Relaxed structures from a DFT study of the reaction AlH(CH3)2* → AlH(CH3)* + CH3* on Al-terminated θ-CuAl2(001) precovered with 6.8 CH3 per nm²

They can include metastable forms and reference structures, such as a clean host or a free molecule. Learned potentials proposed many of the starting structures, and made any amorphous part.

A slab (Al64C10Cu24H30), relaxed in rev-vdW-DF2 with the first 48 atoms held:
128
Lattice="12.0884 0 0 0 12.0884 0 0 0 25" pbc="T T F"
Al 3.979 0.957 6
Al 10.023 0.957 6
Al 0.957 2.065 6
Al 7.001 2.065 6
Al 5.088 3.979 6
Al 11.132 3.979 6
Al 2.065 5.088 6
Al 8.11 5.088 6
Al 3.979 7.001 6
Al 10.023 7.001 6
Al 0.957 8.11 6
Al 7.001 8.11 6
Al 5.088 10.023 6
Al 11.132 10.023 6
Al 2.065 11.132 6
Al 8.11 11.132 6
Cu 0 0 7.218
Cu 6.044 0 7.218
Cu 3.022 3.022 7.218
Cu 9.066 3.022 7.218
Cu 0 6.044 7.218
Cu 6.044 6.044 7.218
Cu 3.022 9.066 7.218
Cu 9.066 9.066 7.218
Al 2.065 0.957 8.435
Al 8.11 0.957 8.435
Al 5.088 2.065 8.435
Al 11.132 2.065 8.435
Al 0.957 3.979 8.435
Al 7.001 3.979 8.435
Al 3.979 5.088 8.435
Al 10.023 5.088 8.435
Al 2.065 7.001 8.435
Al 8.11 7.001 8.435
Al 5.088 8.11 8.435
Al 11.132 8.11 8.435
Al 0.957 10.023 8.435
Al 7.001 10.023 8.435
Al 3.979 11.132 8.435
Al 10.023 11.132 8.435
Cu 0 0 9.653
Cu 6.044 0 9.653
Cu 3.022 3.022 9.653
Cu 9.066 3.022 9.653
Cu 0 6.044 9.653
Cu 6.044 6.044 9.653
Cu 3.022 9.066 9.653
Cu 9.066 9.066 9.653
Al 0.936 2.106 10.734
Al 2.122 5.112 10.709
Al 9.985 0.914 10.845
Al 7.016 2.068 10.815
Al 5.09 3.986 10.79
Al 11.096 3.994 10.831
Al 3.993 7.036 10.814
Al 9.998 6.978 10.848
Al 5.146 9.977 10.817
Al 11.147 9.993 10.846
Al 2.092 11.133 10.795
Al 4.032 0.98 10.855
Al 8.098 5.111 10.864
Al 0.923 8.111 10.853
Al 6.996 8.107 10.89
Al 8.126 11.123 10.873
Cu 3.148 3.036 12.122
Cu 12.044 5.995 12.093
Cu 2.97 9.047 12.131
Cu 9.087 9.046 12.108
Cu 0.039 12.027 12.091
Cu 6.106 0.035 12.154
Cu 9.079 3.043 12.169
Cu 5.948 6.063 12.16
Al 6.743 3.837 12.936
Al 2.163 6.701 12.922
Al 2.101 1.002 12.982
Al 11.307 2.074 12.962
Al 1.107 3.961 13.042
Al 3.981 11.177 12.95
Al 8.12 6.952 13.116
Al 11.172 8.108 13.114
Al 10.04 11.144 13.115
Al 7.08 10.08 13.205
Al 4.578 7.698 13.524
Al 7.714 1.417 13.555
Al 4.882 1.846 13.591
Al 10.544 4.599 13.598
Al 4.11 4.842 13.618
Al 1.431 10.49 13.58
C 8.021 6.581 15.069
C 11.559 7.985 15.064
C 10.075 11.467 15.08
H 0.518 7.696 15.245
C 7.061 9.902 15.185
H 10.703 0.253 15.319
H 8.013 5.505 15.296
H 7.042 6.981 15.374
H 10.935 7.149 15.414
C 4.509 1.322 15.499
C 7.89 1.657 15.538
C 4.327 8.071 15.478
H 8.092 9.706 15.514
H 10.565 10.581 15.51
C 10.668 4.534 15.593
C 4.207 4.62 15.606
H 6.435 9.097 15.574
C 1.492 10.502 15.578
H 6.716 10.845 15.639
H 9.11 11.582 15.577
H 4.779 0.267 15.672
H 8.794 7.072 15.675
H 3.33 7.688 15.746
H 11.33 8.86 15.681
H 4.325 9.153 15.676
H 3.447 1.439 15.766
H 8.945 1.76 15.826
H 7.375 2.592 15.812
H 10.449 3.506 15.922
H 3.55 3.801 15.934
H 11.704 4.766 15.891
H 2.351 11.119 15.886
H 5.221 4.412 15.981
H 1.63 9.499 16.001
H 0.588 10.945 16.017
H 7.446 0.845 16.131
H 9.997 5.21 16.137
H 3.853 5.543 16.087
H 5.058 7.59 16.145
H 5.1 1.935 16.195
